Relaxed structures: P63/mmc Ti2GaC(0001) on Fm-3m LuS(100)

9 cells of Ti2GaC(0001) on 5 of LuS(100), with [1-100] along [001]; the film is strained by +0.6% and −3.2% in the plane and +0.8% along its normal. The learned potential PET-MAD placed the film on the substrate, for up to three pairs of terminations. DFT then relaxed up to 6 Å on each side of the interface, with the rest of the substrate held and the rest of the film rigid, and the same atoms of each slab alone.

The interface (18 C, 18 Ga, 25 Lu, 25 S and 36 Ti atoms), relaxed in r2SCAN+rVV10:
122
Lattice="3.7756 3.7756 0 -11.3267 7.5511 0 0 0 38.4" pbc="T T F"
S -1.885 1.886 6.987
S -5.661 5.662 6.987
S -1.885 5.662 6.987
S -9.436 9.438 6.987
S -5.661 9.438 6.987
Lu -3.773 3.773 7.308
Lu 0.002 3.772 7.308
Lu -7.549 7.548 7.308
Lu -3.773 7.548 7.308
Lu -7.549 11.324 7.308
Lu -1.887 1.887 9.81
Lu 1.888 1.887 9.81
Lu -5.663 5.663 9.81
Lu -1.887 5.663 9.81
Lu -5.663 9.439 9.81
S 0 0.001 9.871
S -3.776 3.777 9.871
S 0 3.776 9.871
S -7.551 7.552 9.871
S -3.776 7.552 9.871
Lu 0 0 12.507
S -1.888 1.888 12.507
S 1.888 1.888 12.507
Lu -3.776 3.776 12.507
Lu 0 3.776 12.507
S -5.663 5.663 12.507
S -1.888 5.663 12.507
Lu -7.551 7.551 12.507
Lu -3.776 7.551 12.507
S -5.663 9.439 12.507
S -3.767 3.784 15.08
S -0.008 3.764 15.084
S 3.76 3.768 15.083
S -3.807 7.522 15.085
S -7.54 7.565 15.08
Lu -1.899 1.876 15.348
Lu 1.873 1.876 15.35
Lu -5.698 5.629 15.341
Lu -1.879 5.676 15.351
Lu -5.648 9.455 15.352
Lu -3.794 3.756 17.666
Lu -0.037 3.802 17.664
Lu -7.572 7.533 17.668
Lu -3.787 7.548 17.682
Lu -7.524 11.295 17.665
S -1.901 5.67 18.118
S -5.659 9.43 18.121
S -1.884 1.854 18.162
S 1.85 1.894 18.172
S -5.706 5.618 18.266
Ti -5.518 3.706 20.311
Ti 0.359 5.401 20.331
Ti -7.597 5.785 20.308
Ti -9.676 7.884 20.329
Ti -0.47 2.419 20.355
Ti 2.445 3.276 20.36
Ti -2.533 4.55 20.363
Ti -4.687 6.615 20.405
Ti -6.746 8.764 20.365
C -0.049 0.749 21.501
C -2.143 2.859 21.493
C 0.776 3.7 21.5
C -4.244 4.947 21.498
C -1.304 5.808 21.496
C -9.268 6.22 21.498
C -6.353 7.055 21.5
C -3.413 7.889 21.517
C -8.44 9.156 21.493
Ti -3.829 3.277 22.648
Ti -8.023 7.47 22.648
Ti -1.736 1.173 22.652
Ti 1.2 2.013 22.652
Ti -0.887 4.113 22.655
Ti -5.936 5.364 22.657
Ti -2.989 6.216 22.658
Ti -5.084 8.311 22.66
Ti -7.187 10.414 22.656
Ga -0.494 2.415 24.84
Ga 2.443 3.254 24.84
Ga -2.591 4.513 24.84
Ga 0.345 5.352 24.84
Ga -7.625 5.771 24.84
Ga -4.689 6.61 24.84
Ga -1.752 7.449 24.84
Ga -9.723 7.869 24.84
Ga -6.786 8.708 24.84
Ti -1.74 1.169 27.008
Ti 1.196 2.008 27.008
Ti -3.838 3.267 27.008
Ti -0.901 4.106 27.008
Ti -5.936 5.364 27.008
Ti -2.999 6.203 27.008
Ti -8.033 7.462 27.008
Ti -5.096 8.301 27.008
Ti -7.194 10.398 27.008
C -0.058 0.753 28.16
C -2.155 2.85 28.16
C 0.781 3.689 28.16
C -4.253 4.948 28.16
C -1.316 5.787 28.16
C -9.287 6.206 28.16
C -6.35 7.045 28.16
C -3.414 7.884 28.16
C -8.448 9.143 28.16
Ti -0.473 2.435 29.324
Ti 2.463 3.274 29.324
Ti -5.508 3.694 29.324
Ti -2.571 4.533 29.324
Ti 0.365 5.372 29.324
Ti -7.605 5.791 29.324
Ti -4.669 6.63 29.324
Ti -9.703 7.889 29.324
Ti -6.766 8.728 29.324
Ga -1.718 1.184 31.471
Ga 1.219 2.023 31.471
Ga -3.815 3.282 31.471
Ga -0.879 4.121 31.471
Ga -5.913 5.38 31.471
Ga -2.976 6.218 31.471
Ga -8.01 7.477 31.471
Ga -5.074 8.316 31.471
Ga -7.171 10.414 31.471

The strained slab of P63/mmc Ti2GaC(0001) alone (18 C, 18 Ga and 36 Ti atoms), relaxed in r2SCAN+rVV10:
72
Lattice="3.7756 3.7756 0 -11.3267 7.5511 0 0 0 25.6" pbc="T T F"
Ti -0.476 2.433 7.233
Ti 2.461 3.272 7.233
Ti -5.51 3.692 7.233
Ti -2.573 4.531 7.233
Ti 0.363 5.37 7.233
Ti -7.607 5.789 7.233
Ti -4.671 6.628 7.233
Ti -9.705 7.887 7.233
Ti -6.768 8.726 7.233
C -0.059 0.752 8.372
C -2.157 2.85 8.372
C 0.78 3.688 8.372
C -4.254 4.947 8.372
C -1.318 5.786 8.372
C -9.288 6.206 8.373
C -6.352 7.045 8.372
C -3.415 7.884 8.372
C -8.449 9.142 8.372
Ti -1.74 1.169 9.541
Ti 1.197 2.008 9.541
Ti -3.837 3.267 9.541
Ti -0.901 4.106 9.541
Ti -5.935 5.364 9.541
Ti -2.998 6.203 9.541
Ti -8.032 7.462 9.541
Ti -5.096 8.301 9.541
Ti -7.193 10.398 9.541
Ga -0.501 2.409 11.73
Ga 2.435 3.248 11.73
Ga -2.599 4.506 11.73
Ga 0.338 5.345 11.73
Ga -7.633 5.765 11.73
Ga -4.696 6.604 11.73
Ga -1.76 7.443 11.73
Ga -9.73 7.862 11.73
Ga -6.794 8.701 11.73
Ti 1.189 2.002 13.898
Ti -3.845 3.26 13.898
Ti -0.909 4.099 13.898
Ti 2.028 4.938 13.898
Ti -5.943 5.358 13.898
Ti -3.006 6.197 13.898
Ti -8.04 7.455 13.898
Ti -5.104 8.294 13.898
Ti -7.201 10.392 13.898
C -0.065 0.746 15.05
C -2.163 2.844 15.05
C 0.774 3.683 15.05
C -4.26 4.941 15.05
C -1.324 5.78 15.05
C -9.294 6.2 15.05
C -6.358 7.039 15.05
C -3.421 7.878 15.05
C -8.455 9.136 15.05
Ti -0.481 2.429 16.214
Ti 2.456 3.268 16.214
Ti -5.515 3.687 16.214
Ti -2.578 4.526 16.214
Ti 0.358 5.365 16.214
Ti -7.612 5.785 16.214
Ti -4.676 6.624 16.214
Ti -9.71 7.882 16.214
Ti -6.773 8.721 16.214
Ga -1.725 1.178 18.36
Ga 1.212 2.017 18.36
Ga -3.823 3.276 18.36
Ga -0.886 4.115 18.36
Ga -5.92 5.373 18.36
Ga -2.984 6.212 18.36
Ga -8.018 7.471 18.36
Ga -5.081 8.31 18.36
Ga -7.179 10.407 18.36

The interface (18 C, 18 Ga, 25 Lu, 25 S and 36 Ti atoms), relaxed in r2SCAN+rVV10:
122
Lattice="3.7756 3.7756 0 -11.3267 7.5511 0 0 0 38.4" pbc="T T F"
S -1.885 1.886 6.625
S -5.661 5.662 6.625
S -1.885 5.662 6.625
S -9.436 9.438 6.625
S -5.661 9.438 6.625
Lu -3.773 3.773 6.946
Lu 0.002 3.772 6.946
Lu -7.549 7.548 6.946
Lu -3.773 7.548 6.946
Lu -7.549 11.324 6.946
Lu -1.887 1.887 9.448
Lu 1.888 1.887 9.448
Lu -5.663 5.663 9.448
Lu -1.887 5.663 9.448
Lu -5.663 9.439 9.448
S 0 0.001 9.509
S -3.776 3.777 9.509
S 0 3.776 9.509
S -7.551 7.552 9.509
S -3.776 7.552 9.509
Lu 0 0 12.144
S -1.888 1.888 12.144
S 1.888 1.888 12.144
Lu -3.776 3.776 12.144
Lu 0 3.776 12.144
S -5.663 5.663 12.144
S -1.888 5.663 12.144
Lu -7.551 7.551 12.144
Lu -3.776 7.551 12.144
S -5.663 9.439 12.144
Lu -1.892 1.885 14.826
Lu 1.883 1.884 14.838
Lu -5.669 5.661 14.828
Lu -1.875 5.678 14.821
Lu -5.67 9.436 14.837
S -3.763 3.79 14.874
S -0.003 3.772 14.88
S 3.768 3.773 14.866
S -7.556 7.545 14.866
S -3.781 7.55 14.879
S -1.925 1.873 17.43
S -5.684 5.632 17.433
S -1.828 5.73 17.401
S -9.444 9.41 17.429
S -5.697 9.441 17.429
Lu -0.038 3.714 18.069
Lu -3.843 7.518 18.078
Lu -3.666 3.89 18.19
Lu 3.743 3.771 18.261
Lu -7.559 7.531 18.259
Ga 0.154 1.821 20.57
Ga -1.713 3.888 20.567
Ga 1.353 4.266 20.599
Ga -7.102 5.156 20.599
Ga -3.672 5.837 20.572
Ga -9.321 7.252 20.615
Ga -5.744 7.696 20.571
Ga -7.866 9.566 20.615
Ga -0.947 6.624 20.668
Ti -2.942 2.497 22.783
Ti -0.024 3.355 22.846
Ti 2.943 4.166 22.805
Ti -5.066 4.624 22.784
Ti -2.117 5.446 22.841
Ti -7.17 6.734 22.81
Ti -4.208 7.539 22.846
Ti -9.262 8.824 22.849
Ti -6.29 9.626 22.848
C -1.276 2.082 23.972
C 1.663 2.942 23.999
C -3.384 4.18 23.961
C -0.431 5.036 23.982
C -5.48 6.288 23.975
C -2.527 7.133 23.982
C -10.501 7.54 24
C -7.573 8.391 24.002
C -4.62 9.227 24
Ti 0.401 1.677 25.137
Ti -1.698 3.771 25.123
Ti 1.248 4.622 25.13
Ti -6.717 5.036 25.131
Ti -3.792 5.866 25.124
Ti -0.847 6.717 25.125
Ti -8.819 7.132 25.143
Ti -5.886 7.966 25.138
Ti -7.982 10.072 25.143
Ga -2.931 2.535 27.325
Ga 0.006 3.374 27.325
Ga 2.942 4.213 27.325
Ga -5.028 4.632 27.325
Ga -2.092 5.471 27.325
Ga -7.126 6.73 27.325
Ga -4.189 7.569 27.325
Ga -9.223 8.828 27.325
Ga -6.287 9.666 27.325
Ti 0.413 1.685 29.495
Ti -1.685 3.783 29.495
Ti 1.252 4.622 29.495
Ti -6.719 5.041 29.495
Ti -3.783 5.88 29.495
Ti -0.846 6.719 29.495
Ti -8.817 7.139 29.495
Ti -5.88 7.978 29.495
Ti -7.978 10.075 29.495
C -1.271 2.098 30.647
C 1.666 2.937 30.647
C -3.368 4.195 30.647
C -0.432 5.034 30.647
C -5.466 6.293 30.647
C -2.529 7.132 30.647
C -10.5 7.551 30.647
C -7.564 8.39 30.647
C -4.627 9.229 30.647
Ti -2.952 2.513 31.812
Ti -0.015 3.352 31.812
Ti 2.921 4.191 31.812
Ti -5.049 4.611 31.812
Ti -2.113 5.45 31.812
Ti -7.147 6.708 31.812
Ti -4.21 7.547 31.812
Ti -9.245 8.806 31.812
Ti -6.308 9.645 31.812

The strained slab of P63/mmc Ti2GaC(0001) alone (18 C, 18 Ga and 36 Ti atoms), relaxed in r2SCAN+rVV10:
72
Lattice="3.7756 3.7756 0 -11.3267 7.5511 0 0 0 25.6" pbc="T T F"
Ga 0.39 1.66 7.214
Ga -1.708 3.757 7.214
Ga 1.229 4.596 7.214
Ga -6.742 5.016 7.214
Ga -3.805 5.855 7.214
Ga -0.869 6.694 7.214
Ga -8.839 7.114 7.214
Ga -5.903 7.953 7.214
Ga -8 10.05 7.214
Ti -2.959 2.508 9.367
Ti -0.023 3.347 9.367
Ti 2.914 4.186 9.367
Ti -5.057 4.605 9.367
Ti -2.12 5.444 9.367
Ti -7.154 6.703 9.367
Ti -4.218 7.542 9.367
Ti -9.252 8.8 9.367
Ti -6.315 9.639 9.367
C -1.279 2.091 10.537
C 1.658 2.93 10.537
C -3.377 4.188 10.537
C -0.44 5.027 10.537
C -5.474 6.286 10.537
C -2.538 7.125 10.537
C -10.508 7.544 10.537
C -7.572 8.383 10.537
C -4.635 9.222 10.537
Ti 0.404 1.676 11.678
Ti -1.694 3.774 11.678
Ti 1.243 4.613 11.678
Ti -6.728 5.032 11.678
Ti -3.791 5.871 11.678
Ti -0.855 6.71 11.678
Ti -8.825 7.13 11.678
Ti -5.889 7.969 11.678
Ti -7.986 10.066 11.678
Ga -2.936 2.531 13.873
Ga 0 3.37 13.873
Ga 2.937 4.209 13.873
Ga -5.034 4.628 13.873
Ga -2.097 5.467 13.873
Ga -7.131 6.726 13.873
Ga -4.195 7.565 13.873
Ga -9.229 8.823 13.873
Ga -6.293 9.662 13.873
Ti 0.407 1.681 16.042
Ti -1.691 3.778 16.042
Ti 1.246 4.617 16.042
Ti -6.725 5.037 16.042
Ti -3.788 5.876 16.042
Ti -0.852 6.715 16.042
Ti -8.822 7.135 16.042
Ti -5.886 7.974 16.042
Ti -7.983 10.071 16.042
C -1.277 2.093 17.194
C 1.66 2.932 17.194
C -3.374 4.191 17.194
C -0.438 5.03 17.194
C -5.472 6.288 17.194
C -2.535 7.128 17.194
C -10.506 7.547 17.194
C -7.569 8.386 17.194
C -4.633 9.225 17.194
Ti -2.958 2.509 18.36
Ti -0.021 3.348 18.36
Ti 2.916 4.187 18.36
Ti -5.055 4.607 18.36
Ti -2.119 5.446 18.36
Ti -7.152 6.704 18.36
Ti -4.216 7.543 18.36
Ti -9.25 8.802 18.36
Ti -6.314 9.641 18.36
